Relaxed surfaces of Ga2SiO5 (Pnnm)

Miller indices refer to the conventional cell with roughly a = 8.0 Å, b = 8.1 Å, c = 5.7 Å. A slab's termination, or an adsorbate's site, needn't be the most stable one. Unless it was free, the lattice is the bulk crystal's, which may come from another functional.

A (110) slab (16 Ga, 40 O and 8 Si atoms), relaxed in r2SCAN:
64
Lattice="5.7427 0 0 0 11.3875 0 0 0 26.8232" pbc="T T F"
O 1.318 0.36 7.137
O 4.425 0.36 7.137
O 0 9.447 7.742
Ga 2.871 0.9 7.845
Si 0 11.093 7.766
O 2.871 2.571 8.678
Ga 0 8.51 9.26
O 0 0.049 9.463
O 2.871 0.034 9.498
O 0 6.695 9.762
O 2.871 6.814 10.154
O 1.504 9.13 10.19
O 4.238 9.13 10.19
Si 2.871 2.684 10.266
O 2.871 4.345 10.601
Ga 1.393 5.615 10.57
Ga 4.349 5.615 10.57
Si 2.871 8.405 10.628
O 0 4.364 10.705
Ga 1.461 11.258 10.66
Ga 4.282 11.258 10.66
O 1.544 2.01 11.031
O 4.198 2.01 11.031
Ga 0 2.758 11.783
O 0 10.867 11.957
O 2.871 11.009 11.961
O 2.871 8.352 12.253
O 1.319 6.08 12.505
O 4.423 6.08 12.505
O 0 3.869 13.346
Si 0 5.484 13.304
Ga 2.871 6.851 13.396
Ga 2.871 9.936 13.427
O 0 1.53 13.477
Si 0 11.302 13.519
O 1.319 10.707 14.318
O 4.423 10.707 14.318
O 2.871 8.434 14.57
O 2.871 5.778 14.863
O 0 5.919 14.867
Ga 0 2.641 15.041
O 1.544 3.39 15.792
O 4.198 3.39 15.792
O 0 1.035 16.118
O 2.871 1.055 16.222
Ga 1.461 5.528 16.163
Ga 4.282 5.528 16.163
Si 2.871 8.382 16.195
Ga 1.393 11.172 16.253
Ga 4.349 11.172 16.253
Si 2.871 2.715 16.558
O 1.504 7.657 16.633
O 4.238 7.657 16.633
O 2.871 9.973 16.669
O 0 10.091 17.062
O 2.871 5.365 17.325
O 0 5.35 17.361
Ga 0 8.277 17.563
O 2.871 2.829 18.145
Ga 2.871 4.499 18.978
Si 0 5.694 19.057
O 0 7.339 19.081
O 1.318 5.039 19.686
O 4.425 5.039 19.686
